Relaxed structures from a DFT study of H at the Σ5 (210)[001] symmetric tilt grain boundary in bcc W

They can include metastable forms and reference structures, such as a clean host or a free molecule. Learned potentials proposed many of the starting structures, and made any amorphous part.

A periodic cell (HW146), relaxed in r2SCAN with the first 21 atoms held:
147
Lattice="12.676 0 0 0 7.0861 0 0 0 26.4684" pbc="T T T"
W 3.169 1.642 0
W 10.769 1.749 0.143
W 0.669 1.755 0.319
W 5.544 4.136 1.034
W 2.366 4.169 1.057
W 8.754 4.179 1.052
W 11.907 4.211 1.064
W 7.132 6.47 1.429
W 4.016 6.428 1.463
W 10.299 6.393 1.517
W 0.834 6.362 1.565
W 5.504 6.362 24.903
W 2.322 6.428 25.006
W 8.715 6.393 24.951
W 11.882 6.47 25.039
W 0.794 4.136 25.435
W 3.972 4.169 25.412
W 7.107 4.211 25.404
W 10.26 4.179 25.416
W 5.669 1.755 26.15
W 8.245 1.749 26.325
W 5.564 1.443 2.296
W 8.79 1.415 2.394
W 2.387 1.395 2.485
W 11.907 1.38 2.522
W 0.805 3.529 3.138
W 3.97 3.545 3.104
W 7.162 3.548 3.091
W 10.342 3.543 3.12
W 5.574 5.701 3.704
W 8.741 5.693 3.74
W 2.401 5.68 3.767
W 11.909 5.676 3.784
W 0.817 0.693 4.532
W 3.995 0.698 4.481
W 7.154 0.704 4.455
W 10.32 0.697 4.51
W 2.401 2.833 5.239
W 5.571 2.837 5.183
W 8.742 2.837 5.205
W 11.909 2.837 5.259
W 0.818 4.964 5.916
W 3.987 4.963 5.882
W 7.155 4.968 5.868
W 10.325 4.967 5.899
W 5.571 0.003 6.577
W 8.739 0.001 6.599
W 2.403 7.079 6.631
W 11.91 7.08 6.649
W 3.987 2.112 7.33
W 7.156 2.117 7.313
W 10.323 2.116 7.345
W 0.817 2.111 7.361
W 2.406 4.242 8.025
W 5.573 4.245 7.97
W 8.739 4.248 7.989
W 11.91 4.244 8.044
W 3.983 6.38 8.718
W 7.154 6.389 8.697
W 10.334 6.384 8.745
W 0.817 6.375 8.776
W 5.57 1.403 9.445
W 2.404 1.382 9.496
W 8.736 1.404 9.462
W 11.908 1.383 9.516
W 0.823 3.529 10.136
W 4.006 3.536 10.108
W 10.307 3.537 10.124
W 7.143 3.553 10.093
W 5.573 5.703 10.716
W 8.73 5.689 10.738
W 2.461 5.637 10.833
W 11.894 5.639 10.922
W 3.98 0.685 11.696
W 7.181 0.722 11.667
W 0.774 0.61 11.805
W 10.355 0.666 11.76
W 2.424 2.913 12.174
W 5.572 2.871 12.168
W 8.707 2.925 12.178
W 11.881 2.956 12.197
W 7.039 5.334 12.907
H 2.276 0.114 12.957
W 4.486 5.305 13.118
W 9.539 5.47 13.219
W 1.945 5.305 13.416
W 12.034 5.34 13.539
W 0.766 2.892 14.3
W 3.916 2.897 14.292
W 10.308 2.935 14.288
W 7.125 2.953 14.268
W 5.541 0.615 14.664
W 8.654 0.658 14.694
W 2.352 0.727 14.814
W 11.826 0.728 14.792
W 7.102 5.644 15.526
W 3.884 5.679 15.644
W 10.285 5.695 15.715
W 0.761 5.718 15.764
W 5.507 3.543 16.326
W 8.7 3.544 16.338
W 2.33 3.556 16.364
W 11.868 3.562 16.373
W 7.098 1.388 16.939
W 0.762 1.418 17.028
W 3.934 1.402 16.99
W 10.271 1.411 17
W 5.519 6.385 17.696
W 8.678 6.391 17.716
W 2.351 6.394 17.758
W 11.854 6.398 17.77
W 3.931 4.255 18.448
W 7.102 4.251 18.419
W 0.763 4.255 18.5
W 10.271 4.256 18.475
W 2.348 2.125 19.143
W 5.52 2.121 19.109
W 8.687 2.125 19.118
W 11.854 2.127 19.154
W 3.935 0.003 19.843
W 7.104 0 19.815
W 0.762 0.011 19.892
W 10.271 0.009 19.866
W 2.35 4.973 20.589
W 5.52 4.971 20.553
W 8.688 4.974 20.567
W 11.857 4.975 20.6
W 3.936 2.841 21.232
W 7.104 2.842 21.208
W 0.764 2.845 21.287
W 10.269 2.842 21.261
W 5.521 0.698 21.936
W 2.341 0.705 21.988
W 8.693 0.703 21.957
W 11.857 0.71 22.012
W 3.938 5.685 22.703
W 7.106 5.68 22.683
W 10.273 5.696 22.728
W 0.764 5.706 22.765
W 5.535 3.533 23.331
W 8.673 3.547 23.346
W 2.367 3.549 23.365
W 11.851 3.552 23.376
W 7.107 1.382 23.947
W 3.951 1.399 23.983
W 10.223 1.417 24.073
W 0.773 1.446 24.173

A periodic cell (HW146), relaxed in r2SCAN with the first 21 atoms held:
147
Lattice="12.676 0 0 0 7.0861 0 0 0 26.4684" pbc="T T T"
W 3.169 1.642 0
W 10.769 1.749 0.143
W 0.669 1.755 0.319
W 5.544 4.136 1.034
W 2.366 4.169 1.057
W 8.754 4.179 1.052
W 11.907 4.211 1.064
W 7.132 6.47 1.429
W 4.016 6.428 1.463
W 10.299 6.393 1.517
W 0.834 6.362 1.565
W 5.504 6.362 24.903
W 2.322 6.428 25.006
W 8.715 6.393 24.951
W 11.882 6.47 25.039
W 0.794 4.136 25.435
W 3.972 4.169 25.412
W 7.107 4.211 25.404
W 10.26 4.179 25.416
W 5.669 1.755 26.15
W 8.245 1.749 26.325
W 5.563 1.445 2.296
W 8.789 1.417 2.395
W 2.385 1.397 2.486
W 11.905 1.381 2.522
W 0.802 3.532 3.138
W 3.969 3.548 3.104
W 10.34 3.546 3.121
W 7.161 3.551 3.092
W 5.573 5.704 3.704
W 8.74 5.696 3.741
W 2.399 5.683 3.765
W 11.907 5.679 3.786
W 0.814 0.697 4.532
W 3.993 0.702 4.48
W 7.153 0.709 4.456
W 10.317 0.702 4.511
W 2.397 2.839 5.237
W 5.569 2.843 5.182
W 8.741 2.842 5.208
W 11.906 2.841 5.262
W 0.814 4.97 5.915
W 3.985 4.97 5.88
W 7.153 4.973 5.869
W 10.322 4.973 5.901
W 2.398 0.002 6.626
W 5.57 0.01 6.575
W 8.738 0.008 6.603
W 11.905 7.084 6.654
W 3.983 2.122 7.327
W 7.153 2.125 7.316
W 10.321 2.123 7.348
W 0.811 2.12 7.36
W 2.4 4.252 8.02
W 5.568 4.254 7.969
W 8.736 4.255 7.995
W 11.906 4.25 8.05
W 3.978 6.392 8.711
W 7.154 6.396 8.695
W 0.811 6.385 8.771
W 10.329 6.389 8.752
W 5.567 1.415 9.441
W 2.398 1.398 9.488
W 8.735 1.408 9.47
W 11.905 1.386 9.53
W 0.821 3.54 10.14
W 3.998 3.549 10.107
W 10.305 3.544 10.129
W 7.135 3.561 10.095
W 5.565 5.704 10.692
W 2.445 5.679 10.821
W 8.712 5.693 10.758
W 11.902 5.643 10.941
W 3.948 0.717 11.679
W 7.183 0.745 11.654
W 0.78 0.619 11.805
W 10.355 0.651 11.778
W 2.413 2.914 12.179
W 5.564 2.891 12.169
W 8.7 2.939 12.177
W 11.885 2.955 12.201
H 5.584 6.939 12.847
W 6.955 5.34 12.943
W 4.359 5.308 13.067
W 1.839 5.362 13.345
W 9.453 5.45 13.253
W 11.959 5.33 13.56
W 0.769 2.881 14.298
W 3.916 2.908 14.288
W 10.308 2.913 14.291
W 7.141 2.953 14.275
W 5.539 0.608 14.672
W 2.377 0.685 14.75
W 8.667 0.666 14.714
W 11.851 0.723 14.797
W 7.139 5.633 15.564
W 3.879 5.657 15.621
W 10.29 5.69 15.73
W 0.768 5.699 15.754
W 5.518 3.53 16.331
W 8.714 3.536 16.346
W 2.335 3.535 16.358
W 11.871 3.551 16.375
W 7.108 1.382 16.95
W 0.769 1.404 17.022
W 3.936 1.384 16.975
W 10.28 1.402 17.007
W 2.359 6.382 17.747
W 5.523 6.375 17.69
W 8.686 6.383 17.726
W 11.863 6.387 17.771
W 3.936 4.242 18.443
W 7.108 4.242 18.426
W 0.77 4.243 18.497
W 10.28 4.246 18.48
W 2.353 2.113 19.138
W 5.523 2.111 19.108
W 8.693 2.115 19.123
W 11.862 2.116 19.154
W 3.938 7.079 19.838
W 7.106 7.078 19.818
W 0.77 0.002 19.89
W 10.278 0 19.87
W 2.355 4.964 20.585
W 5.523 4.963 20.552
W 8.693 4.966 20.57
W 11.863 4.967 20.601
W 3.939 2.833 21.229
W 7.107 2.835 21.21
W 0.769 2.837 21.286
W 10.274 2.835 21.263
W 5.523 0.692 21.936
W 2.345 0.698 21.986
W 8.696 0.696 21.959
W 11.862 0.704 22.012
W 3.94 5.68 22.702
W 7.107 5.675 22.683
W 10.277 5.691 22.729
W 0.768 5.701 22.764
W 5.537 3.529 23.331
W 8.675 3.543 23.348
W 2.37 3.545 23.365
W 11.854 3.547 23.377
W 7.108 1.379 23.948
W 3.953 1.396 23.983
W 10.225 1.413 24.074
W 0.775 1.443 24.173

A periodic cell (HW146), relaxed in r2SCAN with the first 21 atoms held:
147
Lattice="12.676 0 0 0 7.0861 0 0 0 26.4684" pbc="T T T"
W 3.169 1.642 0
W 10.769 1.749 0.143
W 0.669 1.755 0.319
W 5.544 4.136 1.034
W 2.366 4.169 1.057
W 8.754 4.179 1.052
W 11.907 4.211 1.064
W 7.132 6.47 1.429
W 4.016 6.428 1.463
W 10.299 6.393 1.517
W 0.834 6.362 1.565
W 5.504 6.362 24.903
W 2.322 6.428 25.006
W 8.715 6.393 24.951
W 11.882 6.47 25.039
W 0.794 4.136 25.435
W 3.972 4.169 25.412
W 7.107 4.211 25.404
W 10.26 4.179 25.416
W 5.669 1.755 26.15
W 8.245 1.749 26.325
W 5.562 1.443 2.296
W 8.789 1.415 2.394
W 2.386 1.395 2.486
W 11.906 1.38 2.521
W 0.803 3.529 3.138
W 3.969 3.545 3.104
W 7.161 3.548 3.091
W 10.341 3.543 3.12
W 5.572 5.701 3.704
W 8.74 5.693 3.74
W 2.399 5.68 3.767
W 11.908 5.676 3.785
W 0.815 0.693 4.532
W 3.993 0.698 4.481
W 7.152 0.704 4.456
W 10.318 0.697 4.51
W 2.399 2.834 5.239
W 5.569 2.838 5.182
W 8.74 2.837 5.206
W 11.907 2.837 5.259
W 0.816 4.965 5.916
W 3.985 4.965 5.883
W 7.153 4.969 5.869
W 10.322 4.967 5.899
W 5.568 0.003 6.578
W 8.736 0.002 6.6
W 2.4 7.08 6.63
W 11.908 7.08 6.651
W 3.984 2.114 7.33
W 7.152 2.117 7.314
W 10.32 2.116 7.346
W 0.814 2.112 7.361
W 2.403 4.245 8.025
W 5.569 4.245 7.971
W 8.735 4.248 7.99
W 11.907 4.243 8.044
W 3.98 6.384 8.72
W 7.152 6.389 8.697
W 10.329 6.384 8.743
W 0.815 6.377 8.777
W 5.568 1.406 9.446
W 2.401 1.387 9.492
W 8.733 1.403 9.463
W 11.904 1.383 9.52
W 0.821 3.532 10.138
W 4.003 3.537 10.11
W 10.302 3.538 10.123
W 7.139 3.553 10.094
W 5.568 5.702 10.712
W 8.722 5.69 10.742
W 2.458 5.662 10.842
W 11.879 5.634 10.909
W 3.965 0.687 11.712
W 7.169 0.724 11.672
W 0.798 0.611 11.796
W 10.349 0.665 11.759
W 2.423 2.901 12.179
W 5.568 2.879 12.171
W 8.705 2.921 12.178
W 11.875 2.96 12.195
W 7.026 5.335 12.91
W 4.463 5.353 13.112
W 9.527 5.459 13.226
W 1.942 5.305 13.388
W 12.027 5.344 13.532
H 0.743 6.942 13.622
W 0.769 2.892 14.302
W 3.924 2.917 14.289
W 10.311 2.94 14.291
W 7.129 2.957 14.268
W 5.552 0.618 14.663
W 8.654 0.657 14.693
W 2.386 0.715 14.783
W 11.827 0.748 14.819
W 7.109 5.646 15.53
W 3.884 5.678 15.64
W 10.293 5.697 15.716
W 0.767 5.705 15.774
W 5.513 3.542 16.328
W 8.705 3.547 16.34
W 2.334 3.55 16.36
W 11.871 3.564 16.375
W 7.102 1.389 16.94
W 0.766 1.416 17.028
W 3.934 1.398 16.979
W 10.274 1.411 17.001
W 5.523 6.386 17.695
W 8.681 6.392 17.717
W 2.357 6.394 17.756
W 11.857 6.398 17.774
W 3.934 4.253 18.447
W 7.105 4.252 18.42
W 0.766 4.256 18.498
W 10.274 4.256 18.476
W 2.352 2.124 19.14
W 5.522 2.121 19.109
W 8.688 2.125 19.121
W 11.858 2.127 19.153
W 3.937 0.003 19.841
W 7.106 0 19.815
W 0.766 0.011 19.893
W 10.274 0.009 19.866
W 2.352 4.972 20.587
W 5.521 4.971 20.553
W 8.69 4.974 20.568
W 11.86 4.975 20.6
W 3.938 2.84 21.231
W 7.105 2.842 21.207
W 0.766 2.844 21.287
W 10.271 2.842 21.261
W 5.522 0.698 21.936
W 2.343 0.704 21.988
W 8.694 0.703 21.958
W 11.859 0.71 22.012
W 3.939 5.685 22.703
W 7.106 5.679 22.682
W 10.275 5.696 22.728
W 0.766 5.706 22.765
W 5.536 3.533 23.331
W 8.674 3.546 23.346
W 2.368 3.549 23.365
W 11.852 3.552 23.377
W 7.107 1.382 23.947
W 3.952 1.399 23.983
W 10.224 1.416 24.073
W 0.774 1.445 24.173

A periodic cell (HW146), relaxed in r2SCAN with the first 21 atoms held:
147
Lattice="12.676 0 0 0 7.0861 0 0 0 26.4684" pbc="T T T"
W 3.169 1.642 0
W 10.769 1.749 0.143
W 0.669 1.755 0.319
W 5.544 4.136 1.034
W 2.366 4.169 1.057
W 8.754 4.179 1.052
W 11.907 4.211 1.064
W 7.132 6.47 1.429
W 4.016 6.428 1.463
W 10.299 6.393 1.517
W 0.834 6.362 1.565
W 5.504 6.362 24.903
W 2.322 6.428 25.006
W 8.715 6.393 24.951
W 11.882 6.47 25.039
W 0.794 4.136 25.435
W 3.972 4.169 25.412
W 7.107 4.211 25.404
W 10.26 4.179 25.416
W 5.669 1.755 26.15
W 8.245 1.749 26.325
W 5.562 1.442 2.295
W 8.788 1.414 2.395
W 2.385 1.394 2.486
W 11.905 1.378 2.52
W 0.802 3.528 3.137
W 3.968 3.544 3.103
W 7.161 3.547 3.09
W 10.34 3.542 3.12
W 5.572 5.699 3.704
W 8.739 5.691 3.741
W 2.398 5.678 3.765
W 11.906 5.675 3.787
W 0.813 0.691 4.531
W 3.992 0.696 4.48
W 7.152 0.703 4.456
W 10.317 0.695 4.511
W 2.397 2.832 5.237
W 5.568 2.835 5.181
W 8.739 2.834 5.207
W 11.905 2.834 5.259
W 0.814 4.961 5.914
W 3.984 4.962 5.88
W 7.152 4.966 5.869
W 10.32 4.964 5.9
W 5.568 0 6.577
W 2.398 7.078 6.625
W 8.735 7.084 6.601
W 11.905 7.076 6.654
W 3.982 2.111 7.327
W 7.15 2.114 7.314
W 10.318 2.111 7.347
W 0.812 2.108 7.359
W 2.401 4.242 8.02
W 5.567 4.241 7.968
W 8.732 4.244 7.993
W 11.904 4.238 8.045
W 3.978 6.381 8.716
W 7.15 6.385 8.699
W 10.325 6.376 8.747
W 0.812 6.372 8.769
W 5.566 1.403 9.443
W 2.397 1.385 9.483
W 8.732 1.395 9.465
W 11.903 1.372 9.533
W 0.821 3.526 10.132
W 3.997 3.534 10.108
W 7.133 3.547 10.095
W 10.302 3.53 10.123
W 5.559 5.698 10.704
W 2.444 5.664 10.829
W 8.712 5.681 10.755
W 11.898 5.601 10.907
W 3.959 0.689 11.706
W 7.162 0.716 11.67
W 0.809 0.605 11.793
W 10.33 0.64 11.762
W 2.412 2.898 12.179
W 5.563 2.872 12.173
W 8.702 2.907 12.174
W 11.882 2.98 12.188
W 6.966 5.333 12.923
H 11.918 0.162 12.993
W 4.391 5.345 13.077
W 9.453 5.401 13.253
W 1.875 5.332 13.365
W 11.973 5.342 13.579
W 0.766 2.904 14.298
W 3.923 2.92 14.284
W 7.138 2.948 14.27
W 10.316 2.924 14.293
W 5.546 0.614 14.661
W 2.384 0.695 14.748
W 8.668 0.662 14.699
W 11.86 0.769 14.861
W 7.121 5.651 15.537
W 3.887 5.676 15.623
W 10.292 5.708 15.729
W 0.771 5.721 15.76
W 5.518 3.542 16.326
W 8.711 3.55 16.34
W 2.336 3.551 16.357
W 11.872 3.575 16.38
W 7.105 1.392 16.942
W 0.772 1.423 17.03
W 3.937 1.399 16.974
W 10.276 1.419 17.014
W 2.361 6.396 17.75
W 5.524 6.387 17.692
W 8.683 6.395 17.721
W 11.862 6.402 17.779
W 3.937 4.255 18.443
W 7.107 4.254 18.421
W 0.771 4.259 18.499
W 10.277 4.261 18.48
W 2.356 2.127 19.14
W 5.522 2.123 19.106
W 8.689 2.128 19.123
W 11.861 2.131 19.158
W 3.939 0.004 19.838
W 7.106 0.002 19.816
W 0.77 0.014 19.893
W 10.276 0.012 19.87
W 2.355 4.975 20.587
W 5.523 4.973 20.552
W 8.691 4.976 20.569
W 11.862 4.978 20.603
W 3.939 2.842 21.23
W 7.106 2.844 21.208
W 0.769 2.847 21.288
W 10.272 2.845 21.264
W 5.523 0.7 21.935
W 2.345 0.706 21.988
W 8.695 0.704 21.959
W 11.861 0.712 22.013
W 3.94 5.686 22.702
W 7.107 5.681 22.683
W 10.276 5.698 22.73
W 0.768 5.708 22.765
W 5.537 3.534 23.33
W 8.674 3.548 23.347
W 2.369 3.55 23.364
W 11.853 3.553 23.378
W 7.108 1.383 23.947
W 3.953 1.399 23.983
W 10.225 1.417 24.074
W 0.775 1.446 24.173

A periodic cell (HW146), relaxed in r2SCAN with the first 21 atoms held:
147
Lattice="12.676 0 0 0 7.0861 0 0 0 26.4684" pbc="T T T"
W 3.169 1.642 0
W 10.769 1.749 0.143
W 0.669 1.755 0.319
W 5.544 4.136 1.034
W 2.366 4.169 1.057
W 8.754 4.179 1.052
W 11.907 4.211 1.064
W 7.132 6.47 1.429
W 4.016 6.428 1.463
W 10.299 6.393 1.517
W 0.834 6.362 1.565
W 5.504 6.362 24.903
W 2.322 6.428 25.006
W 8.715 6.393 24.951
W 11.882 6.47 25.039
W 0.794 4.136 25.435
W 3.972 4.169 25.412
W 7.107 4.211 25.404
W 10.26 4.179 25.416
W 5.669 1.755 26.15
W 8.245 1.749 26.325
W 5.555 1.445 2.299
W 8.781 1.418 2.392
W 2.38 1.398 2.486
W 11.9 1.384 2.522
W 0.797 3.533 3.138
W 3.962 3.549 3.108
W 10.333 3.547 3.119
W 7.152 3.553 3.092
W 5.559 5.706 3.707
W 8.727 5.698 3.736
W 2.391 5.684 3.771
W 11.9 5.681 3.782
W 0.807 0.699 4.533
W 3.979 0.705 4.487
W 7.136 0.711 4.456
W 10.305 0.703 4.505
W 2.386 2.841 5.246
W 5.552 2.845 5.189
W 8.723 2.844 5.2
W 11.895 2.843 5.255
W 0.802 4.972 5.916
W 3.968 4.972 5.889
W 7.132 4.976 5.869
W 10.305 4.974 5.892
W 2.386 0 6.644
W 5.544 0.012 6.586
W 8.711 0.011 6.59
W 11.894 0.003 6.639
W 3.961 2.126 7.339
W 7.127 2.128 7.315
W 10.3 2.125 7.337
W 0.799 2.122 7.36
W 2.378 4.253 8.042
W 5.542 4.256 7.986
W 8.71 4.258 7.977
W 11.884 4.253 8.03
W 3.951 6.391 8.744
W 7.121 6.399 8.694
W 10.301 6.397 8.72
W 0.795 6.387 8.774
W 8.705 1.417 9.447
W 2.372 1.389 9.523
W 5.538 1.412 9.461
W 11.878 1.399 9.498
W 0.778 3.543 10.139
W 3.968 3.547 10.124
W 7.131 3.565 10.093
W 10.272 3.552 10.113
W 8.702 5.706 10.696
W 5.554 5.7 10.752
W 11.825 5.679 10.833
W 2.378 5.648 10.932
W 7.087 0.751 11.647
W 10.324 0.718 11.696
W 0.81 0.618 11.805
W 3.912 0.657 11.771
W 5.561 2.933 12.174
W 8.696 2.899 12.169
W 11.853 2.931 12.184
W 2.382 2.955 12.198
W 7.267 5.344 12.936
H 8.654 6.947 12.852
W 9.856 5.318 13.086
W 4.763 5.44 13.238
W 12.369 5.378 13.368
W 2.257 5.334 13.551
W 0.803 2.886 14.295
W 3.941 2.915 14.29
W 10.336 2.911 14.291
W 7.113 2.959 14.274
W 8.706 0.616 14.675
W 5.579 0.664 14.706
W 2.395 0.723 14.788
W 11.87 0.696 14.763
W 7.106 5.636 15.558
W 10.357 5.665 15.634
W 3.946 5.692 15.72
W 0.793 5.702 15.76
W 5.529 3.539 16.342
W 8.724 3.534 16.334
W 11.904 3.542 16.363
W 2.365 3.553 16.371
W 7.129 1.384 16.948
W 0.787 1.408 17.021
W 3.956 1.403 17
W 10.299 1.391 16.983
W 5.552 6.386 17.72
W 8.714 6.379 17.696
W 2.371 6.391 17.766
W 11.875 6.386 17.755
W 7.129 4.245 18.425
W 0.784 4.247 18.498
W 3.954 4.249 18.468
W 10.297 4.247 18.454
W 2.366 2.117 19.149
W 5.54 2.116 19.117
W 8.71 2.116 19.114
W 11.874 2.118 19.144
W 7.131 7.081 19.818
W 0.774 0.005 19.89
W 3.952 0 19.854
W 10.291 0 19.854
W 2.363 4.969 20.591
W 5.539 4.967 20.559
W 8.709 4.968 20.564
W 11.871 4.968 20.594
W 3.949 2.836 21.239
W 7.121 2.838 21.21
W 0.775 2.839 21.287
W 10.284 2.837 21.254
W 5.535 0.694 21.94
W 2.35 0.699 21.99
W 8.708 0.699 21.954
W 11.867 0.706 22.009
W 3.948 5.682 22.706
W 7.119 5.678 22.684
W 10.284 5.693 22.724
W 0.772 5.703 22.764
W 5.544 3.531 23.333
W 8.681 3.544 23.345
W 2.373 3.546 23.366
W 11.857 3.55 23.375
W 7.115 1.381 23.948
W 3.958 1.397 23.985
W 10.231 1.415 24.073
W 0.776 1.444 24.173

A periodic cell (HW146), relaxed in r2SCAN with the first 21 atoms held:
147
Lattice="12.676 0 0 0 7.0861 0 0 0 26.4684" pbc="T T T"
W 3.169 1.642 0
W 10.769 1.749 0.143
W 0.669 1.755 0.319
W 5.544 4.136 1.034
W 2.366 4.169 1.057
W 8.754 4.179 1.052
W 11.907 4.211 1.064
W 7.132 6.47 1.429
W 4.016 6.428 1.463
W 10.299 6.393 1.517
W 0.834 6.362 1.565
W 5.504 6.362 24.903
W 2.322 6.428 25.006
W 8.715 6.393 24.951
W 11.882 6.47 25.039
W 0.794 4.136 25.435
W 3.972 4.169 25.412
W 7.107 4.211 25.404
W 10.26 4.179 25.416
W 5.669 1.755 26.15
W 8.245 1.749 26.325
W 5.563 1.443 2.296
W 8.79 1.415 2.394
W 2.386 1.396 2.485
W 11.906 1.38 2.521
W 0.803 3.53 3.137
W 3.969 3.546 3.103
W 7.162 3.549 3.091
W 10.34 3.544 3.12
W 5.573 5.702 3.704
W 8.74 5.694 3.741
W 2.399 5.68 3.765
W 11.907 5.676 3.785
W 0.815 0.694 4.531
W 3.994 0.699 4.48
W 7.153 0.705 4.456
W 10.318 0.698 4.51
W 2.398 2.835 5.237
W 5.57 2.839 5.182
W 8.741 2.838 5.207
W 11.907 2.838 5.26
W 0.815 4.966 5.913
W 3.985 4.966 5.88
W 7.154 4.969 5.868
W 10.323 4.969 5.899
W 5.57 0.004 6.577
W 8.738 0.002 6.601
W 2.4 7.082 6.626
W 11.906 7.081 6.651
W 3.983 2.116 7.327
W 7.154 2.119 7.314
W 10.322 2.119 7.346
W 0.812 2.116 7.358
W 2.402 4.246 8.019
W 5.569 4.246 7.968
W 8.737 4.249 7.993
W 11.907 4.245 8.047
W 3.98 6.384 8.713
W 7.153 6.388 8.695
W 10.331 6.384 8.748
W 0.811 6.379 8.769
W 5.568 1.408 9.439
W 2.397 1.392 9.484
W 8.738 1.403 9.462
W 11.907 1.381 9.527
W 0.821 3.533 10.139
W 3.999 3.541 10.109
W 10.307 3.536 10.128
W 7.136 3.554 10.095
W 5.566 5.701 10.704
W 2.439 5.667 10.82
W 8.721 5.682 10.753
W 11.903 5.639 10.94
W 7.215 0.711 11.641
W 3.922 0.686 11.674
W 0.786 0.617 11.802
W 10.354 0.651 11.776
W 2.413 2.912 12.183
W 5.567 2.895 12.17
W 8.703 2.932 12.179
W 11.885 2.951 12.202
H 5.569 1.033 12.738
W 6.959 5.332 12.932
W 4.373 5.319 13.066
W 9.455 5.455 13.251
W 1.853 5.368 13.352
W 11.963 5.334 13.557
W 0.769 2.887 14.3
W 3.91 2.931 14.306
W 10.308 2.919 14.293
W 7.148 2.964 14.294
W 5.537 0.618 14.705
W 2.379 0.694 14.748
W 8.663 0.671 14.708
W 11.85 0.731 14.798
W 7.122 5.649 15.548
W 3.884 5.671 15.619
W 10.289 5.698 15.727
W 0.767 5.709 15.753
W 5.516 3.542 16.339
W 8.712 3.547 16.348
W 2.332 3.547 16.362
W 11.87 3.56 16.375
W 0.767 1.411 17.022
W 3.935 1.394 16.981
W 7.106 1.39 16.953
W 10.278 1.409 17.007
W 2.357 6.391 17.748
W 5.522 6.383 17.698
W 8.684 6.391 17.724
W 11.861 6.395 17.771
W 3.934 4.251 18.447
W 7.107 4.251 18.427
W 0.768 4.251 18.498
W 10.278 4.254 18.48
W 2.351 2.121 19.139
W 5.521 2.119 19.111
W 8.692 2.123 19.124
W 11.86 2.123 19.154
W 3.936 0 19.84
W 7.106 7.084 19.819
W 0.768 0.008 19.891
W 10.276 0.006 19.869
W 2.353 4.971 20.587
W 5.521 4.969 20.555
W 8.692 4.973 20.57
W 11.861 4.973 20.6
W 3.937 2.839 21.231
W 7.106 2.84 21.211
W 0.767 2.842 21.287
W 10.273 2.841 21.263
W 5.522 0.697 21.936
W 2.343 0.703 21.987
W 8.695 0.701 21.959
W 11.861 0.708 22.012
W 3.939 5.684 22.703
W 7.106 5.679 22.684
W 10.276 5.695 22.729
W 0.767 5.705 22.765
W 5.536 3.531 23.331
W 8.674 3.546 23.348
W 2.369 3.548 23.365
W 11.853 3.55 23.377
W 7.108 1.381 23.948
W 3.952 1.398 23.984
W 10.225 1.416 24.074
W 0.774 1.445 24.173
